Relaxed structures: Pa-3 RuS2(100) on Fm-3m NaCl(100)

1 cell of RuS2(100) on 2 of NaCl(100), with [001] along [001]; the film is strained by −1.2% and −1.2% in the plane and +0.5% along its normal. The learned potential PET-MAD placed the film on the substrate, for up to three pairs of terminations. DFT then relaxed up to 6 Å on each side of the interface, with the rest of the substrate held and the rest of the film rigid, and the same atoms of each slab alone.

The interface (14 Cl, 14 Na, 16 Ru and 32 S atoms), relaxed in r2SCAN+rVV10:
76
Lattice="3.9255 3.9255 0 -3.9255 3.9255 0 0 0 53.76" pbc="T T F"
Cl -1.96 1.96 6.775
Cl -1.96 5.886 6.775
Na -3.922 3.925 6.881
Na 0.003 3.925 6.881
Na -1.952 1.968 9.588
Cl -3.923 3.925 9.62
Cl 0.002 3.925 9.62
Na -1.952 5.893 9.588
Na 0 0 12.387
Cl -1.963 1.963 12.387
Cl 1.963 1.963 12.387
Na 0 3.926 12.387
Cl 0 0 15.162
Na -1.963 1.963 15.162
Na 1.963 1.963 15.162
Cl 0 3.926 15.162
Na 0 0 17.938
Cl -1.963 1.963 17.938
Cl 1.963 1.963 17.938
Na 0 3.926 17.938
Na 1.926 1.981 20.745
Cl -0.035 3.943 20.707
Cl -0.006 7.84 20.703
Na 1.957 5.875 20.76
Na -0.076 3.941 23.416
Na 3.89 3.898 23.404
Cl 1.849 2.051 23.587
Cl 1.998 5.828 23.653
S -3.377 3.729 26.019
S -0.311 4.585 26.018
Ru 1.635 1.711 26.656
Ru 1.598 5.675 26.651
S -0.325 2.831 27.21
S 2.717 3.714 27.207
S -2.262 4.834 28.742
S 0.793 5.706 28.739
Ru -0.294 3.748 29.397
Ru 3.631 3.75 29.395
S -1.373 1.787 30.041
S 1.669 2.672 30.042
S -3.338 3.756 31.574
S -0.286 4.632 31.578
Ru 1.674 1.793 32.213
Ru 1.673 5.72 32.214
S -0.291 2.88 32.854
S 2.761 3.757 32.851
S -2.253 4.842 34.398
S 0.798 5.719 34.4
Ru -0.286 3.757 35.039
Ru 3.638 3.755 35.037
S -1.373 1.793 35.675
S 1.676 2.668 35.676
S -3.338 3.756 37.222
S -0.286 4.632 37.226
Ru 1.674 1.793 37.862
Ru 1.673 5.72 37.862
S -0.291 2.88 38.502
S 2.761 3.757 38.499
S -2.253 4.842 40.047
S 0.798 5.719 40.048
Ru -0.286 3.757 40.687
Ru 3.638 3.755 40.686
S -1.373 1.793 41.324
S 1.676 2.668 41.324
S -3.323 3.752 42.858
S -0.29 4.643 42.86
Ru 1.667 1.799 43.509
Ru 1.684 5.707 43.508
S -0.307 2.872 44.175
S 2.758 3.736 44.172
S -2.306 4.781 45.719
S 0.743 5.656 45.718
Ru -0.345 3.66 46.263
Ru 3.549 3.692 46.259
S -1.43 1.747 46.982
S 1.634 2.608 46.986

The strained slab of Pa-3 RuS2(100) alone (16 Ru and 32 S atoms), relaxed in r2SCAN+rVV10:
48
Lattice="3.9255 3.9255 0 -3.9255 3.9255 0 0 0 34.56" pbc="T T F"
S -3.4 3.732 6.791
S -0.338 4.596 6.79
Ru 1.599 1.704 7.509
Ru 1.559 5.669 7.51
S -0.363 2.836 8.031
S 2.691 3.707 8.031
S -2.29 4.826 9.572
S 0.755 5.706 9.572
Ru 3.605 3.749 10.223
Ru -0.321 3.75 10.223
S -1.401 1.786 10.872
S 1.641 2.67 10.873
S -3.365 3.755 12.405
S -0.313 4.631 12.409
Ru 1.647 1.792 13.044
Ru 1.646 5.719 13.044
S -0.318 2.879 13.685
S 2.734 3.756 13.682
S -2.28 4.841 15.229
S 0.771 5.718 15.23
Ru -0.313 3.756 15.87
Ru 3.61 3.754 15.868
S -1.4 1.792 16.506
S 1.649 2.667 16.506
S -3.365 3.755 18.053
S -0.313 4.631 18.057
Ru 1.647 1.792 18.693
Ru 1.646 5.719 18.693
S -0.318 2.879 19.333
S 2.734 3.756 19.33
S -2.28 4.841 20.878
S 0.771 5.718 20.879
Ru -0.313 3.756 21.518
Ru 3.61 3.754 21.517
S -1.4 1.792 22.155
S 1.649 2.667 22.155
S -3.35 3.751 23.689
S -0.317 4.642 23.691
Ru 1.64 1.798 24.34
Ru 1.656 5.706 24.339
S -0.334 2.87 25.006
S 2.731 3.735 25.003
S -2.333 4.78 26.55
S 0.715 5.655 26.549
Ru -0.372 3.658 27.093
Ru 3.522 3.691 27.09
S -1.457 1.746 27.813
S 1.607 2.607 27.817
